Relaxed point defects in TeCd2I2 (I-4m2)

Each is one defect in a periodic cell, named by the atoms that it adds and removes. Nearby atoms may have rearranged, and its site needn't be the most stable one. Unless it was free, the lattice is the bulk crystal's, which may come from another functional.

Te in place of one Cd atom (Cd19I20Te11, charge +2), relaxed in r2SCAN+rVV10:
50
Lattice="6.7574 2.2525 9.5135 6.7574 -6.7574 -9.5135 4.5049 13.5148 0" pbc="T T T"
Te 6.775 -4.486 -7.799
Cd 11.25 4.499 -7.743
I 9.285 -4.609 -6.139
I 9.042 -0.108 -6.123
I 8.997 4.508 -6.093
I 8.775 8.923 -6.107
I 6.803 -2.291 -3.404
I 11.347 -2.273 -3.422
I 11.332 2.221 -3.35
I 6.703 2.268 -3.405
I 6.702 6.819 -3.401
I 11.291 6.752 -3.396
Cd 2.452 0.075 -1.762
Cd 11.103 -4.437 -1.68
Cd 11.071 -0.053 -1.748
Cd 6.775 0.001 -1.745
Cd 6.795 4.539 -1.732
Cd 11.241 4.51 -1.677
Cd 11.249 8.99 -1.682
Cd 6.792 9.024 -1.65
Te 4.565 -0.013 0.001
Te 8.964 0.003 0.025
Te 13.503 -0.049 -0.049
Te 13.498 4.429 0.005
Te 9.007 4.525 -0.015
Te 4.56 4.606 -0.008
Te 13.468 8.926 0.047
Te 9.022 9.008 0.007
Te 4.512 9.109 -0.005
Cd 4.751 2.306 1.538
Cd 13.281 11.226 1.605
Cd 9.076 2.306 1.66
Cd 13.503 6.647 1.718
Cd 9.021 6.762 1.679
Cd 4.524 6.875 1.679
Cd 8.961 11.237 1.674
Cd 13.534 2.27 1.764
I 11.277 2.092 3.406
I 6.842 2.229 3.383
I 11.249 6.716 3.399
I 6.762 6.771 3.369
I 6.75 11.334 3.414
I 11.161 11.259 3.427
I 8.911 4.531 6.077
I 8.915 0.035 6.169
I 8.904 9.014 6.169
I 9.125 13.567 6.205
Cd 9.175 6.734 7.774
Cd 9.002 11.271 7.872
Te 6.789 2.315 9.489

Te in place of one Cd atom (Cd19I20Te11, charge +1, atomic moments summing to 0.6 μB), loosely relaxed in r2SCAN+rVV10:
50
Lattice="6.7574 2.2525 9.5135 6.7574 -6.7574 -9.5135 4.5049 13.5148 0" pbc="T T T"
Te 6.45 -4.482 -8.167
Cd 11.264 4.596 -7.86
I 9.022 -0.101 -6.17
I 9.025 4.577 -6.177
I 9.034 -4.557 -6.007
I 8.847 8.946 -5.815
I 11.274 -2.235 -3.442
I 11.225 2.283 -3.419
I 6.751 -2.21 -3.307
I 6.782 2.222 -3.325
I 6.642 6.7 -3.315
I 11.313 6.783 -3.318
Cd 11.081 -4.473 -1.768
Cd 11.099 0.015 -1.779
Cd 2.516 0.058 -1.79
Cd 11.246 4.508 -1.672
Cd 6.792 8.982 -1.679
Cd 6.802 0.014 -1.558
Cd 6.784 4.457 -1.607
Cd 11.288 9.052 -1.624
Te 13.568 0.023 -0.272
Te 13.521 4.417 -0.024
Te 9.039 4.502 0.036
Te 9.014 9.007 0.006
Te 4.521 9.105 -0.022
Te 9.061 -0.069 0.095
Te 4.531 0.07 0.086
Te 4.545 4.507 0.086
Te 13.526 9.023 0.079
Cd 13.53 6.674 1.628
Cd 4.522 6.858 1.64
Cd 13.542 2.188 1.666
Cd 9.055 2.253 1.68
Cd 9.035 6.769 1.688
Cd 8.975 11.257 1.652
Cd 4.492 2.293 1.831
Cd 13.512 11.223 1.84
I 11.324 2.091 3.367
I 6.825 2.215 3.411
I 11.305 6.701 3.362
I 6.757 6.786 3.36
I 6.722 11.332 3.358
I 11.173 11.25 3.413
I 9.038 4.518 6.024
I 8.947 9.012 6.112
I 9.025 13.507 6.14
I 8.936 0.011 6.168
Cd 9.29 6.735 7.716
Cd 9.028 11.253 7.837
Te 6.798 2.268 9.253

Cd in place of one I atom (Cd21I19Te10, charge +1), relaxed in r2SCAN+rVV10:
50
Lattice="6.7574 2.2525 9.5135 6.7574 -6.7574 -9.5135 4.5049 13.5148 0" pbc="T T T"
Cd 6.803 -4.477 -7.896
Cd 11.308 4.534 -7.894
I 9.02 -4.511 -6.167
I 9.014 0.028 -6.173
I 9.08 4.532 -6.109
I 9.059 8.929 -6.149
I 6.749 -2.344 -3.374
I 11.239 -2.213 -3.413
I 6.788 2.214 -3.392
I 11.269 2.339 -3.363
I 6.958 6.761 -3.31
Cd 10.081 6.747 -3.17
Cd 11.3 -4.472 -1.733
Cd 6.778 -0.05 -1.681
Cd 2.269 0.025 -1.701
Cd 11.275 0.024 -1.697
Cd 6.748 4.395 -1.624
Cd 11.233 4.511 -1.581
Cd 11.246 8.991 -1.599
Cd 6.75 9.123 -1.61
Te 4.517 -0.006 -0.028
Te 9.031 -0.029 -0.016
Te 13.52 0.033 -0.033
Te 4.482 4.514 -0.023
Te 13.535 4.569 -0.022
Te 4.473 9.018 -0.019
Te 13.55 8.972 -0.041
Te 8.977 4.481 0.073
Te 8.992 9.01 0.067
Cd 4.531 2.253 1.636
Cd 13.525 2.287 1.626
Cd 4.523 6.762 1.65
Cd 13.526 11.229 1.642
Cd 9.018 2.178 1.708
Cd 9.01 6.749 1.736
Cd 13.542 6.783 1.711
Cd 9.033 11.318 1.707
I 6.751 2.21 3.379
I 11.296 2.219 3.362
I 6.733 6.747 3.396
I 11.294 6.732 3.402
I 11.303 11.211 3.383
I 6.75 11.257 3.384
I 9.016 0.009 6.109
I 9.014 4.513 6.1
I 9.067 9.026 6.111
I 8.918 13.541 6.09
Cd 8.997 6.762 7.802
Cd 9.01 11.292 7.785
Te 6.768 2.274 9.471

Cd in place of one I atom (Cd21I19Te10, charge +3), relaxed in r2SCAN+rVV10:
50
Lattice="6.7574 2.2525 9.5135 6.7574 -6.7574 -9.5135 4.5049 13.5148 0" pbc="T T T"
Cd 6.82 -4.507 -7.874
Cd 11.278 4.562 -7.886
I 9.1 -0.095 -6.158
I 9.025 -4.642 -6.145
I 9.068 4.551 -6.135
I 9.091 9.078 -6.133
I 11.227 -2.3 -3.504
I 6.726 -2.154 -3.499
I 11.287 2.157 -3.477
I 6.915 2.25 -3.549
I 6.621 6.798 -3.403
Cd 11.41 -4.544 -1.845
Cd 11.373 -0.134 -1.763
Cd 2.224 0.083 -1.755
Cd 6.786 0.091 -1.753
Cd 6.53 4.227 -1.693
Cd 8.749 6.77 -1.664
Cd 6.581 9.396 -1.658
Cd 11.409 3.775 -1.293
Cd 11.444 9.725 -1.333
Te 4.525 0.04 -0.114
Te 9.067 -0.028 -0.127
Te 8.981 4.48 -0.078
Te 9.021 9.05 -0.072
Te 13.537 -0.008 -0.028
Te 4.42 4.504 -0.001
Te 13.677 4.514 0.001
Te 4.444 9.028 -0.004
Te 13.711 8.987 -0.046
Cd 9.176 -2.25 1.609
Cd 4.491 2.235 1.647
Cd 13.65 2.223 1.643
Cd 4.577 6.767 1.64
Cd 13.57 6.774 1.675
Cd 9.047 1.91 1.818
Cd 9.086 6.76 1.771
Cd 9.035 11.616 1.829
I 6.772 2.326 3.325
I 11.332 2.448 3.279
I 6.804 6.693 3.342
I 6.779 11.041 3.315
I 11.362 11.138 3.264
I 11.342 6.752 3.372
I 9.085 0.113 5.985
I 9.087 8.986 6.031
I 9.01 13.475 6.002
I 9.085 4.547 6.052
Cd 9.067 11.24 7.681
Cd 8.969 6.77 7.762
Te 6.789 2.27 9.458

Cd in place of one I atom (Cd21I19Te10, charge -1), relaxed in r2SCAN+rVV10:
50
Lattice="6.7574 2.2525 9.5135 6.7574 -6.7574 -9.5135 4.5049 13.5148 0" pbc="T T T"
Te 11.248 6.743 -9.471
Cd 6.766 -4.526 -7.796
Cd 11.253 4.476 -7.829
I 8.885 4.449 -6.287
I 8.986 0.026 -6.236
I 9.006 8.881 -6.099
I 8.969 -4.518 -6.035
I 11.337 1.758 -3.497
I 6.827 -1.755 -3.438
Cd 10.685 6.774 -3.436
I 11.29 -2.402 -3.302
I 6.748 2.435 -3.269
I 7.083 6.817 -3.212
Cd 11.103 4.356 -2.423
Cd 11.193 9.158 -2.378
Cd 2.266 0.026 -1.601
Cd 11.206 -0.207 -1.527
Cd 6.783 0.234 -1.486
Cd 15.666 8.93 -1.508
Cd 6.897 9.109 -1.497
Cd 6.881 4.577 -1.436
Te 13.252 4.441 -0.225
Te 13.261 9.035 -0.151
Te 9.248 4.433 -0.029
Te 4.508 4.528 0.05
Te 4.524 9.015 -0.018
Te 9.234 9.153 -0.023
Te 4.48 0.023 0.117
Te 13.5 -0.021 0.081
Te 9.008 -0.014 0.182
Cd 13.404 6.714 1.411
Cd 9.134 6.791 1.474
Cd 13.46 2.363 1.606
Cd 4.471 2.297 1.747
Cd 4.543 6.8 1.687
Cd 13.467 11.109 1.687
Cd 8.999 2.337 1.758
Cd 8.992 11.24 1.788
I 6.894 6.714 3.239
I 11.3 6.758 3.33
I 6.726 2.216 3.444
I 11.273 2.275 3.413
I 6.685 11.274 3.47
I 11.268 11.261 3.487
I 9.013 0.033 6.203
I 9.003 4.514 6.188
I 9.112 8.979 6.199
I 8.931 13.46 6.239
Cd 8.986 6.747 7.92
Cd 8.924 11.207 7.973

Cd in place of one I atom (Cd21I19Te10, charge +2, atomic moments summing to 0.5 μB), relaxed in r2SCAN+rVV10:
50
Lattice="6.7574 2.2525 9.5135 6.7574 -6.7574 -9.5135 4.5049 13.5148 0" pbc="T T T"
Cd 6.797 -4.492 -7.912
Cd 11.277 4.544 -7.91
I 9.002 -4.563 -6.168
I 9.024 -0.02 -6.161
I 9.056 4.502 -6.158
I 9.066 9.023 -6.174
I 6.727 -2.243 -3.46
I 11.228 -2.245 -3.475
I 6.821 2.257 -3.465
I 11.243 2.269 -3.444
I 7.037 6.768 -3.305
Cd 9.661 6.745 -1.995
Cd 11.353 -4.503 -1.816
Cd 2.252 0.031 -1.738
Cd 6.766 0.031 -1.731
Cd 11.307 -0.036 -1.747
Cd 6.646 9.204 -1.659
Cd 6.642 4.346 -1.64
Cd 11.31 4.162 -1.453
Cd 11.343 9.401 -1.454
Te 4.517 0.006 -0.068
Te 9.037 -0.008 -0.09
Te 13.525 0.013 -0.062
Te 4.436 4.503 -0.008
Te 8.942 4.501 0.041
Te 13.602 4.527 -0.012
Te 4.438 9.011 -0.03
Te 8.965 9.012 0.001
Te 13.642 8.99 -0.044
Cd 9.089 -2.239 1.613
Cd 4.503 2.233 1.649
Cd 13.565 2.233 1.628
Cd 4.516 6.764 1.649
Cd 9.046 2.097 1.722
Cd 13.541 6.775 1.678
Cd 9.063 11.408 1.73
Cd 9.015 6.775 1.79
I 6.771 2.266 3.34
I 11.312 2.316 3.336
I 6.766 11.12 3.313
I 11.347 11.17 3.335
I 6.734 6.734 3.389
I 11.311 6.746 3.385
I 9.044 0.032 6.044
I 8.932 13.513 6.019
I 9.046 4.513 6.065
I 9.116 9.004 6.055
Cd 9.021 11.271 7.707
Cd 8.987 6.757 7.759
Te 6.774 2.267 9.444

Cd in place of one Te atom (Cd21I20Te9, charge +2), relaxed in r2SCAN+rVV10:
50
Lattice="6.7574 2.2525 9.5135 6.7574 -6.7574 -9.5135 4.5049 13.5148 0" pbc="T T T"
Cd 6.825 -4.254 -7.761
Cd 11.33 4.282 -7.737
I 9.023 -4.651 -6.151
I 8.98 8.924 -6.16
I 9.017 -0.031 -6.127
I 8.968 4.536 -6.131
I 6.761 -2.234 -3.368
I 6.645 2.25 -3.377
I 11.25 2.258 -3.404
I 6.739 6.767 -3.398
I 11.326 6.757 -3.366
I 11.339 -2.293 -3.339
Cd 2.917 0.023 -2.153
Cd 11.228 0.018 -1.703
Cd 6.787 4.513 -1.692
Cd 11.244 4.489 -1.676
Cd 6.846 8.987 -1.682
Cd 11.223 9.019 -1.712
Cd 15.551 9.023 -1.692
Cd 6.798 0.027 -1.65
Te 13.529 0.012 -0.08
Te 4.537 9.025 -0.065
Te 4.524 0.017 0.038
Te 9.032 0.048 0.008
Te 13.496 4.445 0
Te 9.01 4.514 -0.004
Te 4.535 4.565 -0.015
Te 9.038 8.976 0.021
Te 13.434 9.004 0.112
Cd 16.651 8.998 1.115
Cd 4.522 2.347 1.64
Cd 9.009 11.221 1.65
Cd 8.893 -2.151 1.679
Cd 13.523 2.213 1.699
Cd 9.006 2.304 1.689
Cd 13.407 6.638 1.682
Cd 8.996 6.719 1.703
Cd 4.5 6.801 1.676
I 6.735 2.2 3.36
I 11.257 2.162 3.384
I 11.228 6.734 3.424
I 6.738 6.812 3.38
I 11.207 11.233 3.415
I 6.777 11.396 3.391
I 8.905 -0.037 6.084
I 8.828 4.549 6.083
I 8.993 9.039 6.124
I 9.14 13.553 6.22
Cd 9.086 6.79 7.818
Cd 8.978 11.244 7.863

Cd in place of one Te atom (Cd21I20Te9, charge +4), relaxed in r2SCAN+rVV10:
50
Lattice="6.7574 2.2525 9.5135 6.7574 -6.7574 -9.5135 4.5049 13.5148 0" pbc="T T T"
Cd 7.043 -3.769 -7.56
Cd 11.526 3.685 -7.385
I 9.014 -0.029 -6.248
I 8.957 4.348 -6.243
I 9.125 -4.724 -6.133
Cd 9.05 6.793 -4.764
I 11.426 -2.183 -3.606
I 6.809 -2.246 -3.461
I 6.649 2.21 -3.512
I 11.289 2.239 -3.502
I 6.607 6.781 -3.34
I 11.455 6.785 -3.279
Cd 10.702 -4.444 -2.275
Cd 2.922 0.073 -2.263
Cd 11.198 -0.041 -1.811
Cd 6.756 0.021 -1.736
Cd 6.776 4.304 -1.69
Cd 11.214 4.307 -1.657
Cd 6.792 9.216 -1.627
Cd 11.276 9.225 -1.575
Te 13.526 0.07 -0.204
Te 9.021 0.11 -0.122
Te 4.506 4.44 -0.096
Te 13.506 4.506 -0.107
Te 4.465 8.964 -0.109
Te 4.493 -0.042 -0.044
Te 8.99 4.524 -0.044
Te 9.012 8.966 -0.019
Te 13.629 9.05 -0.044
Cd 8.836 -2.117 1.46
Cd 13.299 6.735 1.487
Cd 4.608 2.249 1.586
Cd 9.053 2.303 1.642
Cd 13.535 2.284 1.569
Cd 4.506 6.657 1.552
Cd 9.038 11.205 1.621
Cd 8.984 6.722 1.675
I 11.264 -2.073 3.212
I 11.314 2.146 3.299
I 6.797 2.16 3.3
I 11.258 6.744 3.34
I 6.711 6.91 3.291
I 11.294 11.172 3.315
I 6.89 11.406 3.484
I 8.866 4.568 5.924
I 8.923 -0.015 5.985
I 9.225 13.497 6.023
I 9.15 9.035 6.062
Cd 9.082 6.751 7.706
Cd 8.938 11.273 7.73

Cd in place of one Te atom (Cd21I20Te9, charge -2), loosely relaxed in r2SCAN+rVV10:
50
Lattice="6.7574 2.2525 9.5135 6.7574 -6.7574 -9.5135 4.5049 13.5148 0" pbc="T T T"
Cd 7.696 -5.001 -8.289
Cd 11.149 4.694 -7.511
I 9.31 8.71 -6.736
I 8.897 -0.05 -6.198
I 9.175 -4.414 -5.972
I 8.758 4.202 -5.879
I 10.987 -2.049 -3.503
I 11.117 6.788 -3.409
I 6.584 -2.258 -3.277
I 11.26 2.304 -3.344
I 6.664 2.22 -3.23
I 6.718 6.876 -3.247
Cd 11.298 0.027 -1.658
Cd 11.271 4.578 -1.662
Cd 6.699 4.551 -1.613
Cd 11.346 8.983 -1.591
Cd 6.544 -0.022 -1.483
Cd 6.676 9.127 -1.485
Te 13.771 8.894 -0.237
Te 8.968 0.001 -0.058
Te 4.203 0.018 -0.01
Te 9 4.504 0.011
Te 13.512 4.578 -0.004
Te 9.048 9.033 0.032
Te 13.468 -0.126 0.06
Te 4.458 4.429 0.055
Te 4.475 9.091 0.229
Cd 17.004 8.815 0.383
Cd 13.569 11.123 1.422
Cd 13.479 2.236 1.511
Cd 9.058 2.209 1.641
Cd 4.607 2.135 1.729
Cd 4.451 6.713 1.655
Cd 8.975 6.78 1.668
Cd 13.542 6.877 1.684
Cd 9.028 11.349 1.662
I 11.401 11.258 3.254
I 6.857 2.213 3.436
I 11.284 2.227 3.353
I 6.732 6.646 3.366
I 11.232 6.783 3.364
I 6.824 11.03 3.43
I 8.842 13.396 6.019
I 9.04 4.596 6.177
I 9.105 9.085 6.223
I 8.783 0.288 6.608
Cd 5.388 2.325 7.175
Cd 8.914 6.834 7.901
Cd 9.109 11.365 7.939
Cd 8.036 2.817 8.249

Cd in place of one Te atom (Cd21I20Te9, charge -4), relaxed in r2SCAN+rVV10:
50
Lattice="6.7574 2.2525 9.5135 6.7574 -6.7574 -9.5135 4.5049 13.5148 0" pbc="T T T"
Cd 7.816 -5.309 -8.47
Cd 9.942 6.741 -7.886
I 8.936 0.004 -6.161
I 8.701 4.559 -6.158
I 9.298 -4.399 -5.906
I 6.687 -2.215 -3.415
I 6.835 2.285 -3.393
I 11.274 2.272 -3.363
I 11.085 6.786 -3.441
I 6.569 6.804 -3.284
I 11.225 -2.217 -3.228
Cd 6.648 4.51 -1.654
Cd 11.252 4.557 -1.708
Cd 11.142 9.05 -1.657
Cd 6.762 0.03 -1.627
Cd 11.478 0.007 -1.611
Cd 6.417 9.131 -1.607
Cd 1.507 0.026 -1.471
Cd 12.237 -4.51 -1.268
Te 13.56 9.028 -0.319
Te 4.407 0.033 -0.195
Te 9.083 0.028 -0.078
Te 8.828 9.028 -0.088
Te 4.458 4.361 0.044
Te 8.967 4.521 -0.046
Te 13.433 4.569 0.013
Te 13.479 -0.248 0.278
Te 4.402 9.181 0.297
Cd 5.495 11.99 0.9
Cd 13.491 2.211 1.532
Cd 4.408 6.718 1.544
Cd 13.332 6.962 1.525
Cd 13.443 11.169 1.458
Cd 8.903 11.361 1.544
Cd 9.038 2.236 1.606
Cd 8.844 6.817 1.595
Cd 4.553 2.059 1.713
I 11.221 11.28 3.208
I 11.255 2.339 3.344
I 6.659 6.561 3.345
I 11.097 6.834 3.293
I 15.563 11.263 3.299
I 6.861 2.184 3.381
I 6.968 11 3.516
I 9.055 -0.016 6.13
I 9.094 4.54 6.136
I 8.969 13.516 6.302
I 8.967 8.957 6.372
Cd 8.842 6.623 7.996
Cd 9.07 11.317 7.986

Cd in place of one Te atom (Cd21I20Te9, charge +3, atomic moments summing to 0.5 μB), loosely relaxed in r2SCAN+rVV10:
50
Lattice="6.7574 2.2525 9.5135 6.7574 -6.7574 -9.5135 4.5049 13.5148 0" pbc="T T T"
Cd 7.045 -3.68 -7.514
Cd 11.813 2.773 -6.479
I 8.977 -0.203 -6.382
I 9.044 4.393 -6.323
I 9.135 -4.705 -6.146
Cd 8.959 6.758 -4.834
I 11.375 -2.181 -3.616
I 6.691 2.197 -3.559
I 6.828 -2.226 -3.464
I 11.156 2.243 -3.426
I 6.549 6.797 -3.326
I 11.396 6.822 -3.337
Cd 10.712 -4.454 -2.233
Cd 2.913 0.023 -2.218
Cd 11.189 -0.091 -1.768
Cd 6.784 4.32 -1.764
Cd 6.754 0.042 -1.745
Cd 11.237 4.41 -1.636
Cd 6.626 9.201 -1.563
Cd 11.273 9.218 -1.588
Te 13.538 0.06 -0.234
Te 4.505 4.455 -0.171
Te 13.572 4.608 -0.186
Te 9.002 0.11 -0.103
Te 8.967 4.559 -0.074
Te 8.978 9.019 -0.071
Te 4.524 -0.032 -0.029
Te 13.605 9.014 -0.033
Te 4.422 9.336 0.07
Cd 4.378 6.816 1.266
Cd 13.499 2.365 1.435
Cd 8.892 -2.147 1.452
Cd 4.59 2.293 1.559
Cd 9.044 2.341 1.614
Cd 13.393 6.717 1.624
Cd 9.009 6.79 1.619
Cd 9.059 11.197 1.658
I 11.273 -2.021 3.233
I 11.324 2.184 3.24
I 6.639 6.819 3.166
I 6.788 2.203 3.272
I 11.208 6.712 3.345
I 11.358 11.161 3.315
I 6.996 11.542 3.484
I 8.832 4.501 5.931
I 8.968 -0.033 5.974
I 9.013 9.004 6
I 9.265 13.54 6.021
Cd 9.079 6.735 7.636
Cd 9.126 11.241 7.717

Cd in place of one Te atom (Cd21I20Te9, charge +1, atomic moments summing to 0.5 μB), relaxed in r2SCAN+rVV10:
50
Lattice="6.7574 2.2525 9.5135 6.7574 -6.7574 -9.5135 4.5049 13.5148 0" pbc="T T T"
Cd 11.105 6.7 -9.179
Cd 6.652 -4.017 -7.697
Cd 11.414 4.52 -7.484
I 8.897 -4.826 -6.27
I 8.923 -0.141 -6.175
I 8.962 8.729 -6.21
I 8.935 4.38 -6.057
I 11.083 -2.172 -3.514
I 6.625 -2.267 -3.376
I 11.175 2.293 -3.436
I 11.2 6.752 -3.407
I 6.556 2.202 -3.343
I 6.683 6.778 -3.34
Cd 2.746 -0.014 -2.02
Cd 11.136 0.037 -1.771
Cd 11.429 -4.236 -1.662
Cd 6.769 4.489 -1.688
Cd 11.236 4.519 -1.7
Cd 11.309 8.982 -1.692
Cd 6.725 -0.042 -1.631
Cd 6.724 8.959 -1.547
Te 13.438 0.119 -0.132
Te 13.586 9.003 -0.066
Te 8.98 0.015 0.001
Te 4.516 4.536 0.012
Te 9 4.5 -0.008
Te 13.48 4.573 -0.026
Te 9.053 8.971 -0.007
Te 4.462 -0.068 0.093
Te 4.511 9.122 0.152
Cd 4.47 2.296 1.638
Cd 13.449 2.357 1.643
Cd 13.436 11.235 1.588
Cd 8.943 2.276 1.671
Cd 8.998 6.739 1.685
Cd 4.474 6.793 1.698
Cd 13.514 6.801 1.678
Cd 9.01 11.132 1.738
I 11.207 2.125 3.362
I 6.686 2.202 3.37
I 6.747 6.708 3.383
I 11.254 6.763 3.38
I 11.286 11.282 3.39
I 6.94 11.109 3.63
I 8.723 4.515 6.163
I 9.088 9.075 6.233
I 13.336 13.447 6.162
I 9.073 13.643 6.273
Cd 9.06 6.79 7.859
Cd 9.055 11.354 7.934

Cd in place of one Te atom (Cd21I20Te9, charge -1, atomic moments summing to 0.5 μB), relaxed in r2SCAN+rVV10:
50
Lattice="6.7574 2.2525 9.5135 6.7574 -6.7574 -9.5135 4.5049 13.5148 0" pbc="T T T"
Cd 6.874 -5.216 -7.992
Cd 11.088 5.013 -7.627
I 8.971 -0.02 -6.196
I 9.119 9.036 -6.205
I 8.883 -4.491 -6.062
I 8.901 4.331 -5.892
I 10.988 -2.234 -3.432
I 11.257 2.204 -3.25
I 6.709 -2.225 -3.234
I 2.339 -2.108 -3.205
I 6.716 2.23 -3.242
I 6.713 6.827 -3.243
I 11.222 6.774 -3.246
Cd 11.177 -0.096 -1.577
Cd 6.68 4.527 -1.586
Cd 11.314 4.482 -1.568
Cd 11.639 9.031 -1.555
Cd 6.866 9.114 -1.561
Cd 6.413 0.008 -1.5
Cd 1.524 0.334 -1.465
Cd 16.996 8.707 -0.27
Te 14.026 8.985 -0.052
Te 8.821 -0.068 0.026
Te 4.055 0.039 0.035
Te 8.985 4.497 0.042
Te 13.598 4.501 0.047
Te 9.22 9.041 -0.001
Te 13.398 -0.282 0.13
Te 4.427 4.588 0.085
Te 4.612 9.318 0.138
Cd 13.494 2.131 1.562
Cd 9.049 2.191 1.637
Cd 4.5 6.956 1.634
Cd 4.304 2.287 1.689
Cd 9.025 6.8 1.667
Cd 13.607 6.821 1.687
Cd 13.58 11.155 1.685
Cd 8.94 11.281 1.683
I 11.304 6.797 3.346
I 11.26 11.268 3.329
I 6.675 2.202 3.389
I 11.26 2.282 3.359
I 6.763 6.718 3.356
I 6.671 11.135 3.388
I 8.736 13.382 6.001
I 9.136 4.642 6.197
I 9.025 9.061 6.264
Cd 5.909 2.144 6.472
Cd 9.182 11.354 7.937
Cd 8.848 6.826 7.983

Cd in place of one Te atom (Cd21I20Te9, charge -3, atomic moments summing to 0.5 μB), relaxed in r2SCAN+rVV10:
50
Lattice="6.7574 2.2525 9.5135 6.7574 -6.7574 -9.5135 4.5049 13.5148 0" pbc="T T T"
Cd 7.742 -5.376 -8.333
Cd 9.737 6.746 -7.827
I 8.985 0.028 -6.194
I 8.67 4.529 -6.114
I 9.273 -4.382 -6.011
I 11.138 6.732 -3.459
I 6.701 -2.227 -3.419
I 6.807 2.289 -3.385
I 11.218 -2.326 -3.253
I 11.307 2.196 -3.333
I 6.595 6.828 -3.32
Cd 6.674 4.535 -1.672
Cd 11.284 4.509 -1.707
Cd 11.165 9.011 -1.704
Cd 6.511 9.127 -1.656
Cd 11.451 -0.109 -1.622
Cd 6.729 0.027 -1.645
Cd 1.435 0.044 -1.432
Cd 12.135 -4.575 -1.258
Te 13.537 8.964 -0.263
Te 4.371 0.082 -0.197
Te 9.061 0.001 -0.092
Te 8.99 4.52 -0.058
Te 8.88 9.047 -0.09
Te 13.463 4.455 0.036
Te 4.492 4.532 0.057
Te 13.514 -0.402 0.24
Te 4.461 9.36 0.219
Cd 5.35 12.089 1.092
Cd 13.522 2.061 1.543
Cd 13.306 6.85 1.546
Cd 13.403 11.16 1.454
Cd 8.985 11.399 1.517
Cd 4.613 2.171 1.644
Cd 9.057 2.227 1.584
Cd 8.881 6.818 1.578
Cd 4.485 6.916 1.57
I 11.22 11.278 3.246
I 11.281 2.276 3.317
I 11.087 6.791 3.326
I 15.531 11.293 3.313
I 6.872 2.204 3.355
I 6.698 6.639 3.351
I 6.943 11.04 3.416
I 9.047 0.086 6.188
I 9.079 4.503 6.2
I 8.933 13.54 6.254
I 8.981 9 6.365
Cd 8.899 6.661 7.985
Cd 9.058 11.37 7.971

I in place of one Te atom (Cd38I39Te18, charge +1), relaxed in r2SCAN+rVV10:
95
Lattice="-6.7574 -11.2623 -9.5135 6.7574 11.2623 -9.5135 9.0099 -13.5148 0" pbc="T T T"
Cd 4.507 -6.755 -17.36
Cd 9.014 -11.063 -17.248
Cd 0.005 -2.451 -17.238
I 2.253 -6.757 -15.66
I 6.762 -6.788 -15.661
I 6.753 -15.699 -15.639
I 6.759 -11.347 -15.645
I 2.266 -2.193 -15.637
I 2.262 2.168 -15.644
I 4.499 -18.009 -12.902
I -0.027 -13.498 -12.884
I 4.489 -13.505 -12.888
I 9.01 -13.507 -12.874
I -0.023 -9.006 -12.883
I 4.502 -9.003 -12.889
I 9.009 -9.005 -12.89
I -0.007 -4.494 -12.894
I 4.5 -4.501 -12.891
I 9.02 -4.497 -12.881
I 4.509 0.001 -12.883
I 9.023 -0.003 -12.886
I 4.499 4.505 -12.897
Cd 4.539 -20.248 -11.199
Cd 0.01 -15.754 -11.186
Cd 4.514 -15.757 -11.184
Cd 0.026 -11.251 -11.175
Cd 4.509 -11.25 -11.177
Cd 9.011 -11.25 -11.172
Cd 4.508 -6.751 -11.177
Cd 9.002 -6.754 -11.179
Cd 0.016 -6.746 -11.184
Cd 4.507 -2.254 -11.177
Cd 0.005 -2.249 -11.174
Cd 8.99 -2.249 -11.175
Cd 4.501 2.254 -11.18
Cd 9.006 2.251 -11.184
Cd 4.475 6.743 -11.191
Te 2.254 -20.253 -9.555
Te -2.245 -15.768 -9.518
Te 2.26 -15.759 -9.523
Te 6.759 -15.764 -9.518
Te -2.233 -11.259 -9.48
Te 2.261 -11.26 -9.502
Te 6.758 -11.261 -9.514
Te 2.254 -6.754 -9.51
Te 6.759 -6.757 -9.509
Te 11.259 -6.759 -9.512
Te -2.244 -6.748 -9.522
Te 2.256 -2.249 -9.514
Te 6.754 -2.25 -9.501
Te 11.246 -2.25 -9.477
Te 6.755 2.247 -9.522
Te 2.256 2.253 -9.515
Te 11.26 2.257 -9.517
Te 6.761 6.743 -9.549
Cd 2.253 -17.999 -7.854
Cd 6.755 -13.512 -7.856
Cd 6.756 -9.011 -7.851
Cd 11.266 -9.017 -7.851
Cd -2.254 -4.494 -7.853
Cd 2.255 -4.501 -7.851
Cd 2.26 0.001 -7.853
Cd 6.763 4.486 -7.854
Cd -2.23 -13.543 -7.835
Cd 2.26 -13.514 -7.843
Cd -2.23 -8.969 -7.839
Cd 2.264 -9.003 -7.845
Cd 6.752 -4.508 -7.844
Cd 11.245 -4.536 -7.832
Cd 6.756 0.004 -7.84
Cd 11.247 0.034 -7.832
I 0.001 -0.013 -6.153
I 4.501 -18.044 -6.145
I 0.006 -13.532 -6.131
I 4.512 -13.536 -6.136
I 0.004 -9.026 -6.136
I 4.512 -9.028 -6.132
I 9.014 -9.018 -6.145
I -0.004 -4.53 -6.145
I 4.501 -4.517 -6.135
I 9.009 -4.512 -6.13
I 4.503 -0.005 -6.132
I 9.012 -0.012 -6.129
I 4.514 4.51 -6.148
I 6.829 -15.774 -3.393
I 6.821 -11.248 -3.4
I 2.251 -6.758 -3.382
I 6.744 -6.748 -3.38
I 2.168 -2.258 -3.396
I 2.165 2.267 -3.401
Cd 6.551 -13.507 -1.797
Cd 2.476 0.007 -1.811
Cd 6.726 -8.986 -1.684
Cd 2.288 -4.518 -1.683
I 0.008 -0.001 -0.014
